Relaxed structures: Zn0.3125Cd0.6875Se/MgSe0.875Te0.125 on InP(001)

Each layer is strained to the substrate's lattice, and an alloy is one quasirandom cell.

A superlattice of the two layers (Cd15Mg24Se45Te3Zn9), relaxed in r2SCAN:
96
Lattice="8.3226 0 0 0 8.3226 0 0 0 36.6588" pbc="T T T"
Cd 4.196 4.151 0.639
Zn 4.168 0.025 0.688
Zn 8.311 0.014 0.709
Zn 8.291 4.148 0.683
Se 2.086 0.001 2.012
Se 6.234 0.091 2.099
Se 1.981 4.173 2.066
Se 6.341 4.069 2.185
Cd 2.074 2.07 3.642
Zn 6.264 2.057 3.62
Cd 2.067 6.267 3.651
Cd 6.253 6.268 3.675
Se 4.277 2.083 5.101
Se 8.216 2.067 5.126
Se 0.018 6.236 5.29
Se 4.141 6.237 5.267
Cd 0.016 0.047 6.818
Cd 4.136 0.056 6.811
Cd 0.018 4.095 6.829
Cd 4.14 4.103 6.823
Se 6.243 0.005 8.385
Se 6.24 4.156 8.41
Se 2.067 0.115 8.479
Se 2.079 4.031 8.508
Zn 2.054 2.055 9.997
Cd 6.272 2.068 10.007
Cd 2.05 6.247 9.989
Cd 6.273 6.255 9.991
Se 4.056 1.978 11.432
Se 0.105 2.086 11.536
Se 4.173 6.342 11.564
Se 8.309 6.23 11.664
Zn 4.176 0.042 12.941
Zn 8.316 0.036 12.945
Zn 0.001 4.12 12.978
Cd 4.172 4.115 12.977
Se 2.086 0.013 14.255
Se 6.246 0.13 14.342
Se 1.972 4.159 14.416
Se 6.358 4.039 14.467
Cd 2.066 2.023 15.949
Zn 6.274 2.049 15.927
Cd 2.073 6.31 15.925
Cd 6.259 6.281 15.891
Se 4.276 2.042 17.409
Se 8.219 2.025 17.461
Se 0.002 6.291 17.549
Se 4.168 6.277 17.511
Mg 0.084 4.14 18.907
Mg 4.081 4.135 18.893
Mg 4.191 0.022 19.022
Mg 8.302 0.017 19.063
Se 2.099 0.015 20.525
Se 2.09 4.147 20.506
Se 6.232 0.001 20.582
Te 6.238 4.163 20.559
Mg 2.089 6.242 22.036
Mg 2.097 2.083 22.053
Mg 6.229 1.981 22.186
Mg 6.235 6.345 22.192
Se 0.036 2.068 23.591
Se 4.128 2.068 23.639
Se 0.041 6.257 23.617
Se 4.121 6.256 23.635
Mg 0.019 0.02 25.115
Mg 0.006 4.144 25.092
Mg 4.156 4.162 25.133
Mg 4.146 0.001 25.157
Se 2.063 0.03 26.636
Se 6.262 0.03 26.625
Se 2.062 4.134 26.627
Se 6.26 4.134 26.619
Mg 1.977 6.248 28.07
Mg 6.346 6.239 28.084
Mg 2.079 2.074 28.18
Mg 6.244 2.086 28.196
Se 0.014 2.072 29.7
Se 4.146 2.058 29.71
Se 0.011 6.26 29.694
Te 4.15 6.263 29.713
Mg 0.007 0.004 31.242
Mg 0.108 4.169 31.182
Mg 4.041 4.051 31.302
Mg 4.155 0.108 31.388
Se 2.03 0.011 32.834
Se 6.29 0.014 32.811
Se 2.039 4.16 32.886
Te 6.271 4.155 32.866
Mg 2.023 2.06 34.376
Mg 2.04 6.274 34.389
Mg 6.286 1.951 34.465
Mg 6.266 6.379 34.454
Se 4.137 1.95 35.829
Se 4.15 6.382 35.867
Se 0.012 2.067 35.981
Se 8.316 6.261 35.99
